Relaxed crystal structures

Ni8Pd3As4 (Fm-3m), relaxed in PBEsol:
{"group": "Fm-3m", "cell": {"a": 11.346}, "sites": [["Ni", "32f", 0.1175, 0.1175, 0.1175], ["Ni", "32f", 0.3335, 0.3335, 0.3335], ["Pd", "24e", 0.2906, 0, 0], ["As", "4a", 0, 0, 0], ["As", "4b", 0.5, 0.5, 0.5], ["As", "24d", 0, 0.25, 0.25]]}
